Relaxed structures: amorphous In47Zn26Sn17Zr10 oxide

A learned potential made each cell by melting and quenching, and DFT then relaxed it at 0 K.

A cell of the glass, with its volume free (In18O59Sn7Zn10Zr4), relaxed in r2SCAN+rVV10:
98
Lattice="10.7563 0 0 0 10.7563 0 0 0 10.7563" pbc="T T T"
In 8.753 3.425 0.24
Zn 10.137 7.631 0.231
O 5.388 0.318 0.533
O 3.818 5.69 0.495
O 7.551 1.822 0.572
O 2.063 3.604 0.696
O 6.285 7.613 0.819
O 6.941 4.669 0.906
O 10.696 1.677 1.034
In 3.822 2.199 1.185
O 0.057 9.352 1.17
O 10.197 4.333 1.344
Sn 1.997 5.573 1.337
O 8.778 6.872 1.309
In 4.298 7.536 1.291
O 3.376 9.381 1.274
O 7.768 9.838 1.431
Zn 9.897 0.163 2.001
Sn 6.846 0.815 2.195
Sn 0.817 2.944 2.307
O 5.545 2.466 2.598
In 7.397 8.08 2.571
O 2.69 7.043 2.65
Sn 6.476 4.328 2.788
Zr 9.703 5.632 2.805
In 1.309 8.8 2.768
O 2.66 2.024 2.919
O 1.121 4.856 2.986
Zn 4.321 9.811 3.046
O 8.308 3.667 3.169
O 8.545 0.88 3.261
O 5.208 7.877 3.379
O 7.497 6.064 3.488
O 10.703 7.326 3.493
O 5.91 10.589 3.71
O 0.142 10.327 3.82
O 4.828 4.71 3.855
O 2.705 9.794 4.048
O 0.157 2.355 4.081
Zn 4.209 2.839 4.326
In 3.852 6.479 4.524
O 8.009 8.476 4.516
In 1.664 0.931 4.602
O 9.767 5.264 4.843
In 9.06 10.301 4.839
In 9.095 2.929 4.953
Zn 6.017 8.54 5.183
O 2.65 2.69 5.543
O 2.193 5.724 5.479
Sn 7.962 6.228 5.476
In 0.372 6.807 5.595
O 5.299 1.956 5.793
Zn 6.348 0.399 5.943
O 8.185 1.28 5.974
Zn 2.831 9.226 5.956
O 4.209 7.99 6.082
O 7.884 4.353 6.303
O 6.225 6.649 6.273
O 2.333 0.263 6.541
In 1.49 4.042 6.575
O 9.212 7.123 6.704
O 1.251 8.317 6.72
O 10.307 2.925 6.751
O 6.607 9.451 6.803
O 9.789 10.267 6.817
Zn 6.352 3.348 6.866
In 3.648 1.874 7.258
Zn 0.901 10.118 7.547
O 4.678 3.8 7.613
O 0.475 5.579 7.62
In 8.629 8.81 7.825
In 9.413 4.557 7.912
Zr 5.205 7.448 7.933
Zr 9.119 1.316 7.969
O 7.454 2.559 8.339
O 3.382 6.506 8.409
O 2.3 3.288 8.482
O 4.603 0.684 8.672
In 1.401 7.285 8.652
O 0.17 0.619 8.897
O 7.989 10.671 9.034
O 5.726 5.78 9.122
O 7.282 7.813 9.078
O 10.262 8.369 9.2
O 2.096 9.322 9.21
O 9.88 2.905 9.306
Zr 3.973 4.638 9.253
O 4.91 8.787 9.53
In 6.159 1.733 9.7
O 8.72 5.234 9.703
In 1.056 2.279 9.907
Sn 3.645 10.245 10.102
Zn 0.453 9.96 10.175
In 6.804 9.498 10.341
O 4.786 3.15 10.401
Sn 7.216 6.237 10.418
O 2.558 1.021 10.739
O 1.082 6.674 10.752

A cell of the glass, with its volume free (In20O63Sn7Zn11Zr4), relaxed in r2SCAN+rVV10:
105
Lattice="10.9518 0 0 0 10.9518 0 0 0 10.9518" pbc="T T T"
Sn 6.62 0.81 0.034
Zr 9.7 2.523 0.08
O 2.346 0.944 0.153
In 3.714 10.146 0.189
Sn 1.907 4.647 0.326
In 0.557 7.738 0.381
O 6.293 5.381 0.475
O 3.66 3.746 0.572
O 0.583 3.145 0.85
Sn 8.398 5.523 0.785
O 10.67 0.629 0.859
O 6.149 2.621 1.005
O 5.37 8.034 1.038
O 8.336 9.331 1.115
O 8.294 1.203 1.196
O 10.25 6.208 1.353
O 5.45 10.781 1.392
O 8.993 3.815 1.848
Zr 1.321 1.347 1.952
O 0.031 8.832 2.049
Zn 6.577 9.188 2.005
Zn 5.679 6.415 2.1
O 2.758 10.123 2.126
O 1.718 5.364 2.167
In 4.579 3.086 2.293
Zr 9.426 10.525 2.263
O 7.689 6.555 2.424
Zn 9.538 7.573 2.779
O 3.067 1.761 2.977
In 7.687 2.576 2.951
In 10.773 4.67 2.984
In 4.284 0.013 3.356
O 0.32 0.104 3.407
O 0.561 2.697 3.439
O 6.272 4.177 3.567
O 4.637 6.831 3.604
In 1.489 9.318 3.593
O 5.763 1.66 3.837
In 2.795 6.029 3.832
O 8.871 9.152 3.764
O 8.589 0.841 3.897
O 5.979 9.779 3.922
O 3.685 4.052 3.981
O 9.864 6.22 4.212
In 7.848 5.546 4.265
O 8.711 3.681 4.632
O 1.187 4.934 4.738
O 1.824 7.653 4.702
Zn 5.495 8.098 4.744
Zr 2.032 3.048 4.874
O 2.998 10.3 4.941
In 6.9 0.346 5.173
In 10.359 0.644 5.238
Sn 5.248 3.319 5.191
O 7.148 7.121 5.409
O 3.745 2.06 5.742
In 8.794 8.483 5.736
O 1.134 1.524 6.04
Zn 0.077 5.887 5.972
O 10.522 9.692 6.075
Zn 2.872 8.302 6.206
O 6.673 2.33 6.324
O 4.859 4.839 6.38
O 4.769 8.104 6.554
Sn 2.888 0.425 6.703
In 8.576 3.449 6.703
O 7.639 10.113 6.719
O 9.334 1.544 6.794
O 2.149 3.872 6.807
O 9.903 7.147 6.952
O 4.973 0.173 7.053
In 6.02 6.335 7.139
O 10.408 4.353 7.41
O 2.229 9.67 7.525
O 7.648 5.033 7.638
O 1.848 7.104 7.622
In 0.285 8.688 7.83
Zn 3.508 4.656 7.948
In 5.857 9.469 7.948
Sn 0.85 2.943 8.007
In 5.753 1.811 8.163
O 6.929 7.749 8.339
In 8.771 0.356 8.37
O 2.18 1.359 8.422
In 9.251 5.969 8.675
O 4.679 3.354 8.925
O 4.436 6.22 8.911
Sn 2.951 7.65 9.171
O 10.258 10.12 9.16
O 10.556 1.954 9.297
O 7.573 1.889 9.4
O 1.921 3.973 9.414
O 10.48 7.537 9.538
O 4.51 8.887 9.553
O 7.31 10.218 9.636
Zn 0.928 0.153 9.859
O 4.897 0.798 9.888
Zn 3.299 2.187 9.919
O 9.215 4.373 10.23
In 6.002 7.239 10.193
Zn 8.801 8.844 10.179
O 1.905 9.139 10.281
O 8.126 6.958 10.371
Zn 5.476 3.953 10.532
O 2.199 6.553 10.73

A cell of the glass, with its volume free (In18O59Sn7Zn10Zr4), relaxed in r2SCAN+rVV10:
98
Lattice="10.8196 0 0 0 10.8196 0 0 0 10.8196" pbc="T T T"
Zn 0.413 1.753 0.225
In 7.708 2.461 0.169
Zn 2.988 3.934 0.198
O 7.795 7.646 0.544
Sn 4.421 8.982 0.491
O 9.851 5.516 0.594
O 2.521 8.389 0.629
O 2.029 5.495 0.768
O 3.603 0.132 0.906
O 5.075 7.088 0.929
Zn 1.099 9.683 0.914
O 6.224 9.813 0.959
O 10.715 8.253 1.27
O 6.054 2.214 1.476
O 7.031 4.754 1.566
O 8.84 10.498 1.567
O 8.993 2.631 1.797
O 3.52 3.278 1.986
O 0.816 1.237 2.062
In 0.776 6.363 2.103
In 5.311 0.403 2.185
Zr 9.16 4.566 2.254
Sn 5.388 3.853 2.458
In 8.916 8.618 2.462
O 0.356 4.159 2.84
In 5.819 7.456 2.849
O 4.425 9.059 2.833
In 9.715 0.935 2.947
O 9.684 6.598 2.977
Zr 1.843 2.714 3.207
O 5.342 5.551 3.613
O 1.901 6.964 3.707
Zn 2.864 8.524 3.738
O 7.494 7.924 3.922
O 6.087 0.209 4.098
O 8.446 4.564 4.227
O 9.646 9.95 4.164
O 5.631 3.008 4.337
O 3.05 1.418 4.457
O 8.661 1.878 4.467
O 2.816 4.022 4.501
O 0.427 2.096 4.743
In 9.009 6.55 4.897
Zn 4.466 10.663 5.144
Sn 6.904 1.627 5.317
In 6.423 4.746 5.266
In 1.965 5.707 5.336
O 2.738 9.648 5.335
Sn 9.706 3.287 5.551
O 10.644 5.133 5.825
In 1.448 0.495 5.9
Zr 3.764 2.888 5.954
O 9.942 7.897 6.108
Sn 9.069 9.703 6.06
O 7.418 6.211 6.28
O 4.442 7.013 6.263
O 5.22 1.358 6.404
O 7.788 3.372 6.473
O 7.846 0.508 6.739
O 1.722 7.247 6.694
O 5.065 9.481 6.836
O 5.253 4.091 6.991
O 2.694 4.484 7.016
O 10.565 10.671 6.999
O 2.417 1.892 7.077
Zr 6.268 7.706 7.101
Sn 3.171 8.578 7.132
O 7.76 8.891 7.325
O 10.296 2.681 7.404
In 10.75 6.561 7.553
Zn 7.719 4.821 7.92
In 4.163 5.639 8.009
O 2.273 10.178 7.998
In 5.868 0.173 8.164
In 1.352 3.302 8.18
In 9.199 1.092 8.413
O 9.092 5.935 8.738
O 6.16 6.556 8.69
O 3.483 7.435 8.815
Zn 0.407 9.775 8.756
O 4.565 1.634 9.001
Zn 5.415 3.28 9.046
O 0.874 5.158 8.976
O 0.387 7.866 9.205
O 9.345 9.987 9.444
O 7.326 0.976 9.52
O 4.536 9.832 9.468
Sn 3.069 0.549 9.734
O 7.123 4.024 9.652
Zn 10.013 4.457 9.805
O 4.415 4.714 9.936
O 2.058 2.486 10.035
O 9.753 2.505 10.023
In 2.011 6.83 10.083
O 1.141 0.061 10.263
In 9.519 7.488 10.341
In 6.469 5.96 10.669
Zn 7.862 10.088 10.732

A cell of the glass, with its volume free (In20O61Sn6Zn11Zr4), relaxed in r2SCAN+rVV10:
102
Lattice="10.9503 0 0 0 10.9503 0 0 0 10.9503" pbc="T T T"
O 3.325 1.104 0.07
In 7.784 6.048 0.431
Zr 5.918 8.57 0.396
O 1.004 2.317 0.614
Zr 9.758 9.817 0.593
O 5.7 10.581 0.571
Zn 9.975 1.847 0.669
O 3.344 4.711 0.699
O 5.882 2.285 0.849
O 1.458 7.09 0.945
O 6.03 5.018 0.985
O 0.788 10.197 1.241
O 8.657 0.344 1.344
In 2.597 8.781 1.453
O 9.37 5.444 1.56
O 7.272 7.772 1.65
Zr 4.557 0.886 1.711
Zn 1.893 3.815 1.682
O 4.523 7.696 1.767
Sn 4.398 5.751 2.13
Zr 10.792 6.854 2.183
Sn 1.401 0.857 2.298
Zn 6.363 3.371 2.394
O 3.153 10.559 2.391
O 9.822 8.775 2.512
O 10.507 1.86 2.611
O 2.791 2.324 2.632
O 0.689 4.862 2.72
In 9.759 3.827 2.836
Zn 8.417 0.969 3.198
O 7.932 2.955 3.322
O 1.555 8.164 3.329
In 7.794 8.761 3.435
O 6.83 10.609 3.402
O 5.137 4.416 3.48
O 5.088 1.645 3.552
O 3.086 6.032 3.597
O 1.008 0.26 4.211
O 10.277 6.568 4.158
In 0.144 9.323 4.329
In 3.608 2.817 4.607
O 6.911 7.303 4.61
Sn 2.98 7.661 4.776
O 10.035 3.704 4.918
In 0.713 5.054 4.949
O 4.252 9.305 4.942
Sn 5.688 0.327 4.976
O 9.057 1.024 5.07
Zn 5.722 5.395 5.063
O 9.229 8.933 5.167
O 1.674 3.184 5.318
In 0.106 1.776 5.385
In 8.134 3.07 5.629
In 8.652 6.733 5.652
O 4.527 6.747 5.912
O 3.998 1 6.027
O 6.48 1.938 5.95
O 1.622 8.94 5.959
O 7.32 5.008 6.13
O 1.95 6.293 6.085
O 4.403 3.935 6.206
O 6.746 10.109 6.181
In 5.712 8.378 6.352
Zn 3.065 10.271 6.432
In 8.788 10.441 6.6
O 10.236 5.988 6.802
Zn 3.488 5.404 7.006
O 10.704 0.596 7.157
In 0.639 7.507 7.292
O 7.377 7.479 7.384
In 5.157 2.428 7.477
O 9.075 3.181 7.522
O 4.278 9.294 7.787
O 9.976 8.89 7.885
In 6.722 5.66 8.219
O 8.106 0.444 8.343
In 10.156 4.682 8.474
Zn 0.579 10.208 8.526
O 2.255 0.404 8.557
Sn 9.659 1.629 8.665
O 3.943 6.081 8.749
O 6.045 3.876 8.794
O 0.327 2.866 8.944
Zn 3.464 7.896 8.912
O 1.551 8.487 8.911
O 5.449 1.211 9.132
O 0.865 5.774 9.107
In 8.481 8.077 9.103
O 3.24 3.331 9.241
O 8.581 5.781 9.381
In 4.068 10.679 9.44
Zn 2.555 5.141 9.746
Sn 1.902 1.948 9.79
O 10.508 0.194 10.024
O 6.477 7.198 9.963
Zn 0.626 7.356 10.195
In 7.189 0.772 10.336
O 8.67 2.353 10.342
O 7.83 9.566 10.432
In 4.962 3.612 10.513
O 3.86 8.916 10.582
O 9.839 7.808 10.934

A cell of the glass, with its volume free (In18O59Sn7Zn10Zr4), relaxed in r2SCAN+rVV10:
98
Lattice="10.7847 0 0 0 10.7847 0 0 0 10.7847" pbc="T T T"
Zn 2.307 9.495 0.029
In 4.485 7.312 0.138
Zn 9.071 6.676 0.152
O 8.94 8.64 0.183
Sn 6.649 3.976 0.404
O 7.036 10.716 0.395
Zn 8.661 1.465 0.631
Zn 10.572 10.146 0.586
O 10.25 2.959 0.812
O 0.005 6.14 0.841
O 2.871 6.117 0.849
O 4.087 9.292 0.806
In 1.436 2.316 1.166
O 8.123 5.244 1.206
O 6.127 7.675 1.497
O 1.022 8.866 1.464
O 7.451 2.555 1.761
O 4.636 1.256 1.87
In 7.812 9.218 1.858
O 9.305 0.007 2.023
O 5.605 4.653 2.038
Zr 1.218 7.068 2.142
In 9.387 3.952 2.414
O 2.486 3.388 2.731
In 3.697 5.042 2.661
O 1.19 1.028 2.79
In 6.935 6.142 2.782
In 4.728 8.706 2.845
Sn 6.293 1.376 3.044
O 3.101 7.031 3.225
O 6.436 10.088 3.207
O 0.169 5.12 3.331
In 3.153 0.923 3.426
O 8.403 7.631 3.351
In 10.202 0.387 3.851
O 3.374 9.733 3.946
O 0.497 7.581 4.005
O 10.11 2.563 4.112
O 8.265 4.95 4.099
O 5.71 7.218 4.179
O 7.613 1.851 4.418
In 1.203 3.405 4.393
O 4.875 1.628 4.453
Sn 9.832 6.323 4.6
O 4.603 4.468 4.671
In 2.192 8.372 4.947
In 7.341 8.514 5.13
O 0.689 10.034 5.184
O 8.688 10.274 5.221
O 2.469 1.78 5.304
In 8.635 3.347 5.515
Sn 4.996 6.084 5.752
Sn 4.185 2.885 5.945
O 2.198 4.309 5.945
O 9.135 7.573 5.977
O 10.087 4.837 6.132
O 3.327 7.013 6.1
O 5.971 9.782 6.089
In 7.115 0.74 6.177
Zn 1.97 0.203 6.299
Zn 10.074 9.493 6.373
O 6.617 6.966 6.572
O 6.042 2.569 6.718
O 0.841 6.951 6.979
O 2.952 9.386 6.962
O 8.643 2.035 7.103
Sn 0.966 4.735 7.438
O 5.125 5.08 7.531
O 3.436 2.59 7.798
O 0.9 0.428 7.863
Sn 2.538 7.566 7.919
In 4.982 9.678 7.898
In 9.711 7.069 7.95
O 9.431 9.137 8.127
Zn 10.057 1.4 8.195
O 6.759 0.379 8.402
Zn 6.863 2.405 8.507
O 0.511 2.989 8.479
Zr 6.33 6.613 8.532
O 2.492 5.487 8.647
O 4.36 7.645 8.799
Zr 2.185 1.447 9.001
O 10.608 5.455 8.997
O 6.552 8.586 9.028
O 3.826 0.095 9.22
In 4.033 4.107 9.195
O 8.172 6.366 9.19
Zr 8.073 9.888 9.434
O 1.678 8.052 9.639
O 8.019 3.329 9.813
Zn 9.903 3.807 9.789
O 9.483 0.578 9.904
O 5.462 2.686 10.108
O 5.519 5.471 10.169
Zn 1.357 6.113 10.212
O 2.593 2.984 10.374
O 1.44 0.499 10.735
In 5.102 0.544 10.776

A cell of the glass, with its volume free (In18O59Sn7Zn10Zr4), relaxed in r2SCAN+rVV10:
98
Lattice="10.8187 0 0 0 10.8187 0 0 0 10.8187" pbc="T T T"
Zn 4.221 3.846 0.212
O 6.521 10.175 0.226
O 10.468 0.817 0.337
O 0.915 8.804 0.269
O 10.426 6.218 0.373
In 2.934 9.342 0.532
In 8.543 10.767 0.6
O 7.495 1.67 0.87
O 2.247 6.117 0.997
O 10.733 3.695 1.095
Zn 6.253 8.443 1.062
O 5.192 5.128 1.313
In 9.589 7.875 1.301
Sn 5.652 0.869 1.439
O 7.559 6.982 1.523
In 8.756 3.137 1.565
O 4.387 8.043 1.595
O 3.881 10.81 1.614
Sn 0.691 5.263 2.033
O 9.319 9.732 2.215
Zr 3.795 6.131 2.307
O 5.014 2.465 2.403
O 6.335 10.174 2.805
O 10.789 6.982 2.919
O 1.796 9.81 2.858
O 7.505 4.099 2.958
In 0.218 0.413 3.115
O 9.45 1.849 3.083
O 2.38 4.731 3.056
Zn 7.182 6.079 3.349
In 4.138 9.427 3.287
Zn 1.348 8.211 3.702
O 3.13 7.41 3.862
Sn 5.495 3.405 4.001
O 10.628 4.64 4.008
O 5.213 5.443 3.976
In 8.019 9.687 3.973
O 1.542 1.728 4.115
O 8.338 7.607 4.067
In 8.909 3.31 4.492
O 4.289 0.102 4.696
O 9.897 10.372 4.729
In 1.773 3.789 4.808
Sn 9.821 6.48 4.841
O 5.384 8.376 4.879
O 3.834 2.973 5.095
O 8.164 5.253 5.153
O 6.824 2.659 5.255
O 0.499 7.842 5.427
In 4.251 6.633 5.522
Sn 2.829 1.169 5.611
O 7.215 10.727 5.765
Sn 5.434 9.925 6.094
O 2.415 5.321 6.264
O 1.696 10.385 6.312
O 9.344 2.493 6.356
Zr 10.448 9.644 6.477
O 1.54 2.542 6.627
O 10.304 5.777 6.691
Zr 7.638 1.641 6.85
O 8.918 8.419 6.893
O 5.617 5.929 7.025
O 3.202 7.767 7.026
In 7.747 5.305 7.112
Sn 1.23 6.789 7.08
O 4.081 0.21 7.201
Zn 10.786 1.862 7.515
O 5.905 8.919 7.808
O 9.901 0.187 7.898
O 3.825 2.896 7.909
O 7.078 3.458 7.893
Zn 5.212 4.117 7.858
O 0.787 8.595 8.074
Zr 2.722 9.615 8.064
In 2.044 3.906 8.24
O 7.091 0.902 8.634
In 7.907 8.22 8.642
In 4.723 7.087 8.711
O 1.202 5.758 8.844
O 8.345 6.127 8.891
O 1.718 0.371 9.031
O 0.063 3.203 8.978
Zn 5.903 10.328 9.228
In 3.574 1.484 9.389
O 4.986 5.118 9.549
In 9.935 4.923 9.631
O 3.068 8.014 9.593
In 0.034 10.117 9.68
O 4.02 10.297 9.671
Zn 6.995 2.53 9.794
O 6.33 7.596 9.984
O 9.055 9.047 10.216
Zn 1.44 7.05 10.307
O 2.509 3.083 10.352
O 5.197 2.124 10.563
O 8.117 4.057 10.574
Zn 0.736 2.347 10.716
In 6.762 5.671 10.772
